Relaxed surfaces of YGa6 (P4/nbm)

Miller indices refer to the conventional cell with roughly a = 5.9 Å, c = 7.5 Å. A slab's termination, or an adsorbate's site, needn't be the most stable one. Unless it was free, the lattice is the bulk crystal's, which may come from another functional.

A (001) slab (12 Ga and 2 Y atoms), relaxed in RPBE:
14
Lattice="6.0577 0 0 0 6.0577 0 0 0 20.7159" pbc="T T F"
Ga 3.036 0.007 7.321
Ga 3.022 3.036 7.321
Ga 6.051 3.022 7.321
Ga 0.007 6.051 7.321
Ga 1.514 1.514 9.102
Ga 4.543 4.543 9.102
Y 4.543 1.514 10.358
Y 1.514 4.543 10.358
Ga 1.514 1.514 11.614
Ga 4.543 4.543 11.614
Ga 6.051 0.007 13.395
Ga 0.007 3.036 13.395
Ga 3.036 3.022 13.395
Ga 3.022 6.051 13.395

A (001) slab with S added as an adsorbate (12 Ga, 1 S and 2 Y atoms), relaxed in RPBE with the first 8 atoms held:
15
Lattice="6.0577 0 0 0 6.0577 0 0 0 20.7159" pbc="T T F"
Ga 3.036 0.007 6.071
Ga 3.022 3.036 6.071
Ga 6.051 3.022 6.071
Ga 0.007 6.051 6.071
Ga 1.514 1.514 7.852
Ga 4.543 4.543 7.852
Y 4.543 1.514 9.108
Y 1.514 4.543 9.108
Ga 1.81 1.865 10.429
Ga 4.192 4.248 10.429
Ga 0.242 5.816 11.592
Ga 3.062 0.098 11.817
Ga 5.96 2.996 11.817
S 4.982 1.075 13.022
Ga 2.202 3.855 12.969

A (001) slab with S added as an adsorbate (12 Ga, 1 S and 2 Y atoms), relaxed in RPBE with the first 8 atoms held:
15
Lattice="6.0577 0 0 0 6.0577 0 0 0 20.7159" pbc="T T F"
Ga 3.036 0.007 6.071
Ga 3.022 3.036 6.071
Ga 6.051 3.022 6.071
Ga 0.007 6.051 6.071
Ga 1.514 1.514 7.852
Ga 4.543 4.543 7.852
Y 4.543 1.514 9.108
Y 1.514 4.543 9.108
Ga 1.514 1.514 10.371
Ga 4.543 4.543 10.371
Ga 3.151 0.122 12.054
Ga 5.918 0.14 12.078
Ga 3.169 2.889 12.078
Ga 5.936 2.907 12.054
S 1.514 4.543 13.073
